Relaxed structures: Cmc21 MoP2(111) on Fm-3m Cu(111)

2 cells of MoP2(111) on 12 of Cu(111), with [11-2] along [01-1]; the film is strained by −0.4% and −2.1% in the plane and +0.5% along its normal. The learned potential PET-MAD placed the film on the substrate, for up to three pairs of terminations. DFT then relaxed up to 6 Å on each side of the interface, with the rest of the substrate held and the rest of the film rigid, and the same atoms of each slab alone.

The interface (72 Cu, 20 Mo and 40 P atoms), relaxed in r2SCAN+rVV10:
132
Lattice="-3.7859 -6.5574 0 7.5718 -4.3716 0 0 0 38.4" pbc="T T F"
Cu 1.262 -8.019 7.309
Cu 3.787 -8.019 7.309
Cu -2.523 -5.834 7.309
Cu 0.001 -5.834 7.309
Cu 2.524 -5.834 7.309
Cu 5.048 -5.834 7.309
Cu -1.261 -3.648 7.309
Cu 1.262 -3.648 7.309
Cu 3.786 -3.648 7.309
Cu 6.31 -3.648 7.309
Cu 0.001 -1.462 7.309
Cu 2.525 -1.462 7.309
Cu 3.786 -9.477 9.337
Cu 0 -7.291 9.337
Cu 2.524 -7.291 9.337
Cu 5.048 -7.291 9.337
Cu -1.262 -5.106 9.337
Cu 1.262 -5.106 9.337
Cu 3.786 -5.106 9.337
Cu 6.31 -5.106 9.337
Cu 0 -2.92 9.337
Cu 2.524 -2.92 9.337
Cu 5.048 -2.92 9.337
Cu 1.262 -0.734 9.337
Cu 0.005 -8.741 11.37
Cu 2.529 -8.741 11.37
Cu -3.781 -6.555 11.37
Cu -1.257 -6.555 11.37
Cu 1.267 -6.555 11.37
Cu 3.791 -6.555 11.37
Cu -2.519 -4.369 11.37
Cu 0.005 -4.369 11.37
Cu 2.529 -4.369 11.37
Cu 5.053 -4.369 11.37
Cu -1.257 -2.184 11.37
Cu 1.267 -2.184 11.37
Cu -1.244 -8.01 13.413
Cu 1.277 -8.033 13.427
Cu 3.793 -8.021 13.41
Cu -2.524 -5.84 13.407
Cu 0.014 -5.838 13.425
Cu 2.526 -5.823 13.4
Cu 5.062 -5.841 13.408
Cu -1.244 -3.652 13.409
Cu 6.305 -3.665 13.428
Cu 1.266 -3.638 13.422
Cu 3.796 -3.633 13.399
Cu 0.005 -1.461 13.429
Cu 3.749 -9.465 15.437
Cu 2.523 -7.24 15.446
Cu -1.295 -5.116 15.447
Cu 3.805 -5.068 15.408
Cu 2.524 -2.89 15.445
Cu 0.035 -7.277 15.502
Cu 5.067 -7.299 15.455
Cu 1.254 -5.084 15.467
Cu 6.282 -5.129 15.52
Cu -0.026 -2.898 15.491
Cu 5.032 -2.934 15.504
Cu 1.275 -0.743 15.458
Cu 2.466 -8.616 17.438
Cu 3.881 -6.47 17.401
Cu 2.613 -4.353 17.428
Cu 0.025 -0.014 17.421
Cu 0.013 -8.723 17.534
Cu 4.98 -8.74 17.477
Cu -1.242 -6.573 17.526
Cu -0.074 -4.397 17.455
Cu 1.255 -2.265 17.526
Cu 1.215 -6.446 17.668
Cu 5.177 -4.33 17.746
Cu -1.249 -2.228 17.754
P -2.499 -6.805 19.409
P 3.181 -5.685 19.412
P 5.055 -8.091 19.644
P 3.152 -2.653 19.649
Mo 3.229 -9.637 19.679
P 2.05 -7.522 19.67
Mo 1.31 -4.168 19.692
P 0.142 -2.054 19.719
Mo -0.249 -6.889 20.369
Mo 5.433 -5.786 20.39
P -0.821 -4.582 20.672
P 4.868 -3.491 20.668
P 3.968 -9.771 21.963
P 2.066 -4.314 21.975
Mo 2.033 -8.247 22.148
P 3.997 -6.708 22.167
Mo 0.141 -2.784 22.161
P 2.112 -1.25 22.159
P 0.949 -6.097 22.392
P 6.633 -4.995 22.4
Mo -1.355 -5.496 22.974
Mo 4.323 -4.403 22.978
P -0.088 -8.635 23.353
P 5.587 -7.541 23.352
P 2.844 -8.418 24.519
P 0.951 -2.954 24.519
Mo 0.936 -6.89 24.76
P -2.792 -6.44 24.776
Mo 6.615 -5.797 24.76
P 2.887 -5.347 24.776
P -0.156 -4.729 25.007
P 5.523 -3.636 25.007
Mo 5.097 -8.515 25.581
Mo 3.204 -3.05 25.581
P -1.203 -7.277 25.951
P 4.476 -6.184 25.951
P 1.724 -7.039 27.13
P -0.169 -1.574 27.13
P 3.612 -9.424 27.351
Mo -0.192 -5.524 27.352
Mo 5.487 -4.431 27.352
P 1.719 -3.96 27.351
P 0.612 -8.803 27.625
P -1.281 -3.339 27.625
Mo 3.962 -7.143 28.161
Mo 2.07 -1.678 28.161
P -2.356 -5.895 28.492
P 3.323 -4.802 28.492
P 0.568 -5.687 29.81
P 6.247 -4.594 29.81
Mo -1.323 -4.115 29.87
Mo 4.356 -3.023 29.87
P 2.511 -8.026 30.21
P 0.618 -2.561 30.21
P -0.546 -7.515 30.282
P 5.133 -6.422 30.282
Mo -2.816 -6.744 30.567
Mo 2.863 -5.651 30.567
P 4.245 -8.959 31.173
P 2.352 -3.494 31.173

The strained slab of Cmc21 MoP2(111) alone (20 Mo and 40 P atoms), relaxed in r2SCAN+rVV10:
60
Lattice="-3.7859 -6.5574 0 7.5718 -4.3716 0 0 0 25.6" pbc="T T F"
P -2.445 -6.796 6.857
P 3.234 -5.703 6.857
Mo 3.282 -9.623 7.208
P 5.008 -8.087 7.177
P 2.08 -7.504 7.211
Mo 1.389 -4.159 7.208
P 3.115 -2.622 7.177
P 0.187 -2.039 7.211
Mo -0.265 -6.899 7.916
Mo 5.413 -5.806 7.916
P -0.801 -4.58 8.105
P 4.878 -3.487 8.105
P 3.98 -9.765 9.441
P 2.087 -4.301 9.441
Mo 2.032 -8.245 9.658
P 3.991 -6.706 9.676
Mo 0.139 -2.781 9.658
P 2.098 -1.241 9.676
P 0.971 -6.079 9.906
P 6.65 -4.987 9.906
Mo -1.341 -5.493 10.479
Mo 4.338 -4.4 10.479
P -0.082 -8.633 10.845
P 5.597 -7.54 10.845
P 2.849 -8.416 12.022
P 0.956 -2.951 12.022
Mo 0.942 -6.888 12.262
P -2.786 -6.438 12.278
Mo 6.621 -5.795 12.262
P 2.893 -5.345 12.278
P -0.15 -4.727 12.51
P 5.529 -3.634 12.51
Mo 5.103 -8.512 13.083
Mo 3.21 -3.048 13.083
P -1.197 -7.274 13.453
P 4.482 -6.182 13.453
P 1.73 -7.036 14.633
P -0.163 -1.572 14.633
P 3.617 -9.422 14.853
Mo -0.186 -5.522 14.854
Mo 5.493 -4.429 14.854
P 1.725 -3.957 14.853
P 0.618 -8.801 15.128
P -1.275 -3.336 15.128
Mo 3.968 -7.14 15.664
Mo 2.075 -1.676 15.664
P -2.351 -5.893 15.994
P 3.328 -4.8 15.994
P 0.573 -5.685 17.312
P 6.252 -4.592 17.312
Mo -1.317 -4.113 17.372
Mo 4.362 -3.02 17.372
P 2.516 -8.023 17.713
P 0.624 -2.559 17.713
P -0.54 -7.512 17.785
P 5.138 -6.419 17.785
Mo -2.81 -6.742 18.07
Mo 2.869 -5.649 18.07
P 4.25 -8.956 18.675
P 2.357 -3.492 18.675
